Relaxed point defects in RhO2 (P42/mnm)

Each is one defect in a periodic cell, named by the atoms that it adds and removes. Nearby atoms may have rearranged, and its site needn't be the most stable one. Unless it was free, the lattice is the bulk crystal's, which may come from another functional.

One O vacancy (O47Rh24, net moment 13.9 μB), relaxed in r2SCAN:
71
Lattice="0 0 -9.266 8.9897 0 -3.0887 -4.4949 -8.9897 0" pbc="T T T"
O 3.672 -8.08 -10.818
Rh 2.252 -6.745 -10.81
O 5.348 -5.391 -10.831
O 3.619 -3.625 -10.808
Rh 6.748 -2.243 -10.809
O 5.37 -0.867 -10.812
Rh -4.461 -8.958 -9.266
O 1.382 -7.621 -9.267
O -1.397 -5.888 -9.265
O 3.112 -5.871 -9.264
Rh -0.004 -4.498 -9.266
Rh 4.495 -4.5 -9.269
O 1.367 -3.114 -9.266
O 5.876 -3.122 -9.269
O 3.125 -1.384 -9.265
O 7.617 -1.373 -9.269
Rh 4.496 -0.008 -9.265
Rh -2.259 -6.751 -7.775
O -0.899 -8.134 -7.743
O 3.63 -8.118 -7.721
Rh 2.246 -6.746 -7.722
O 0.863 -5.374 -7.722
O 5.362 -5.37 -7.722
O -0.872 -3.625 -7.72
O 3.625 -3.631 -7.721
Rh 2.248 -2.246 -7.722
Rh 6.743 -2.247 -7.72
O 5.365 -0.872 -7.719
O 0.912 -0.828 -7.729
Rh -4.484 -8.981 -6.18
Rh -0.008 -8.988 -6.181
O -3.114 -7.61 -6.189
O 1.378 -7.618 -6.178
O -1.377 -5.869 -6.163
O 3.112 -5.872 -6.179
Rh -0.006 -4.502 -6.177
Rh 4.495 -4.502 -6.174
O 1.368 -3.115 -6.177
O 5.874 -3.122 -6.173
O 3.12 -1.382 -6.177
O 7.616 -1.372 -6.174
O -0.876 -8.12 -4.632
O 3.67 -8.08 -4.624
Rh -2.251 -6.743 -4.633
Rh 2.251 -6.746 -4.632
O 0.87 -5.369 -4.633
O 5.349 -5.392 -4.611
O -0.868 -3.622 -4.632
O 3.622 -3.624 -4.635
Rh 2.244 -2.248 -4.633
Rh 6.745 -2.24 -4.635
O 0.872 -0.867 -4.632
O 5.366 -0.86 -4.634
Rh -4.485 -8.98 -3.086
Rh -0.006 -8.987 -3.085
O -3.115 -7.61 -3.077
O 1.381 -7.617 -3.086
O -1.378 -5.867 -3.103
O 3.11 -5.866 -3.089
Rh -0.006 -4.501 -3.088
Rh 4.487 -4.491 -3.088
O 1.368 -3.114 -3.088
O 5.874 -3.115 -3.089
O 3.121 -1.382 -3.089
O 7.62 -1.371 -3.088
O -0.898 -8.134 -1.522
Rh -2.259 -6.751 -1.491
O 0.861 -5.376 -1.544
O -0.874 -3.624 -1.546
Rh 2.245 -2.244 -1.543
O 0.91 -0.826 -1.537
